Relaxed structures from a DFT study of the Σ75 (7-51)[11-2] symmetric tilt grain boundary in fcc Rh

They can include metastable forms and reference structures, such as a clean host or a free molecule. Learned potentials proposed many of the starting structures, and made any amorphous part.

One form of the boundary (Rh54), relaxed in r2SCAN:
{"group": "P2_1/m", "cell": {"a": 4.655, "b": 24.23, "c": 7.11, "beta": 109.11}, "sites": [["Rh", "2e", 0.1696, 0.25, 0.843], ["Rh", "2e", 0.3281, 0.75, 0.8292], ["Rh", "2e", 0.3575, 0.75, 0.4702], ["Rh", "4f", 0.1742, 0.1808, 0.5485], ["Rh", "4f", 0.1861, 0.1991, 0.1925], ["Rh", "4f", 0.2003, 0.1364, 0.9009], ["Rh", "4f", 0.2199, 0.0676, 0.6201], ["Rh", "4f", 0.2215, 0.0948, 0.2657], ["Rh", "4f", 0.2398, 0.0274, 0.9801], ["Rh", "4f", 0.2595, 0.5128, 0.3412], ["Rh", "4f", 0.2602, 0.5413, 0.6969], ["Rh", "4f", 0.2801, 0.5817, 0.0598], ["Rh", "4f", 0.2959, 0.6473, 0.7733], ["Rh", "4f", 0.3011, 0.6235, 0.4193], ["Rh", "4f", 0.3177, 0.6927, 0.1368]]}

One form of the boundary (Rh58), relaxed in r2SCAN:
{"group": "P2_1/m", "cell": {"a": 4.655, "b": 26.051, "c": 7.11, "beta": 109.11}, "sites": [["Rh", "2e", 0.1156, 0.25, 0.3304], ["Rh", "2e", 0.146, 0.25, 0.9705], ["Rh", "2e", 0.3418, 0.75, 0.3601], ["Rh", "4f", 0.1758, 0.1971, 0.668], ["Rh", "4f", 0.1892, 0.1555, 0.0443], ["Rh", "4f", 0.198, 0.128, 0.3979], ["Rh", "4f", 0.2149, 0.0941, 0.7577], ["Rh", "4f", 0.227, 0.0568, 0.1228], ["Rh", "4f", 0.239, 0.0254, 0.4808], ["Rh", "4f", 0.2544, 0.5068, 0.8387], ["Rh", "4f", 0.265, 0.5437, 0.2011], ["Rh", "4f", 0.2825, 0.5764, 0.5593], ["Rh", "4f", 0.2916, 0.6066, 0.9144], ["Rh", "4f", 0.3051, 0.6447, 0.286], ["Rh", "4f", 0.3255, 0.6808, 0.6407], ["Rh", "4f", 0.3333, 0.7029, 0.9975]]}

One form of the boundary (Rh52), relaxed in r2SCAN:
{"group": "P2_1/c", "cell": {"a": 7.11, "b": 23.414, "c": 4.655, "beta": 109.11}, "sites": [["Rh", "4e", 0.0015, 0.7243, 0.8391], ["Rh", "4e", 0.0425, 0.1711, 0.1862], ["Rh", "4e", 0.0868, 0.1181, 0.707], ["Rh", "4e", 0.1243, 0.0626, 0.2266], ["Rh", "4e", 0.1615, 0.0073, 0.7453], ["Rh", "4e", 0.2018, 0.5493, 0.7643], ["Rh", "4e", 0.2445, 0.6048, 0.2844], ["Rh", "4e", 0.2889, 0.6615, 0.8052], ["Rh", "4e", 0.3353, 0.7218, 0.3235], ["Rh", "4e", 0.3585, 0.2039, 0.6713], ["Rh", "4e", 0.3971, 0.1431, 0.1978], ["Rh", "4e", 0.4402, 0.0854, 0.719], ["Rh", "4e", 0.4809, 0.028, 0.2396]]}

The cleaved cell (Rh54, net moment 0.1 μB), relaxed in r2SCAN with forces of up to 0.12 eV/Å left:
54
Lattice="4.6548 0 0 -2.3274 6.7186 0 0 0 37.2297" pbc="T T F"
Rh 2.667 0.919 7.024
Rh -1.177 5.532 7.411
Rh 1.97 3.352 7.79
Rh 0.36 1.219 8.175
Rh 1.167 5.742 8.587
Rh -0.374 3.605 8.993
Rh 2.722 1.49 9.508
Rh -1.169 6.062 9.93
Rh 1.936 3.913 10.349
Rh 0.386 1.773 10.837
Rh 1.157 6.33 11.245
Rh -0.395 4.176 11.642
Rh 2.713 2.018 12.133
Rh -1.171 6.584 12.542
Rh 1.934 4.423 12.944
Rh 0.397 2.277 13.447
Rh 3.482 0.132 13.868
Rh -0.399 4.684 14.242
Rh 2.732 2.55 14.797
Rh 1.151 0.411 15.2
Rh 1.928 4.94 15.542
Rh 0.397 2.832 16.123
Rh 3.476 0.695 16.514
Rh -0.407 5.215 16.808
Rh 2.748 3.079 17.504
Rh 1.132 0.99 17.884
Rh 1.923 5.476 18.053
Rh 3.476 1.169 19.279
Rh 0.607 3.252 19.282
Rh -0.383 5.673 19.28
Rh 1.929 5.499 20.507
Rh 1.141 1.002 20.673
Rh 2.752 3.097 21.049
Rh -0.405 5.236 21.75
Rh 3.479 0.718 22.029
Rh 0.404 2.85 22.407
Rh 1.932 4.952 23.017
Rh 1.154 0.427 23.364
Rh 2.735 2.566 23.772
Rh -0.391 4.699 24.311
Rh 3.487 0.153 24.688
Rh 0.398 2.302 25.101
Rh 1.937 4.459 25.606
Rh -1.167 6.614 25.991
Rh 2.719 2.058 26.394
Rh -0.389 4.198 26.902
Rh 1.16 6.348 27.305
Rh 0.398 1.776 27.718
Rh 1.955 3.89 28.251
Rh -1.159 6.03 28.646
Rh 2.692 1.506 29.059
Rh -0.354 3.639 29.454
Rh 1.154 5.821 29.826
Rh 0.345 1.207 30.206

The cleaved cell (Rh54), relaxed in r2SCAN with forces of up to 0.11 eV/Å left:
54
Lattice="4.6548 0 0 -2.3274 6.7186 0 0 0 37.2297" pbc="T T F"
Rh 1.913 2.791 7.011
Rh 0.399 0.682 7.411
Rh 1.21 5.227 7.801
Rh -0.396 3.094 8.153
Rh 2.744 0.894 8.586
Rh -1.131 5.483 9.005
Rh 1.965 3.353 9.489
Rh 0.411 1.212 9.934
Rh 1.181 5.79 10.366
Rh -0.372 3.64 10.803
Rh 2.74 1.483 11.254
Rh -1.149 6.054 11.673
Rh 1.952 3.887 12.094
Rh 0.412 1.74 12.555
Rh 1.178 6.304 12.981
Rh -0.37 4.15 13.395
Rh 2.74 2.005 13.88
Rh -1.152 6.574 14.299
Rh 1.957 4.418 14.716
Rh 0.417 2.272 15.213
Rh 3.5 0.128 15.628
Rh -0.374 4.68 16.005
Rh 2.751 2.544 16.526
Rh 1.17 0.403 16.952
Rh 1.954 4.933 17.304
Rh 0.418 2.826 17.883
Rh 3.489 0.696 18.275
Rh -0.378 5.206 18.578
Rh 2.764 3.084 19.245
Rh 1.147 0.995 19.638
Rh 1.953 5.487 19.812
Rh 0.605 3.291 20.94
Rh 3.48 1.207 21.036
Rh -0.356 5.709 21.051
Rh 1.946 5.517 22.261
Rh 1.134 1.057 22.388
Rh 2.754 3.121 22.832
Rh -0.392 5.249 23.509
Rh 3.48 0.734 23.793
Rh 0.407 2.869 24.199
Rh 1.949 4.976 24.78
Rh 1.154 0.451 25.115
Rh 2.735 2.602 25.523
Rh -0.38 4.737 26.062
Rh 3.484 0.198 26.411
Rh 0.403 2.34 26.844
Rh 1.946 4.47 27.358
Rh -1.162 6.629 27.739
Rh 2.742 2.04 28.202
Rh -0.372 4.151 28.704
Rh 1.134 6.367 29.074
Rh 0.423 1.777 29.41
Rh 1.94 3.946 29.863
Rh -1.206 6.086 30.219
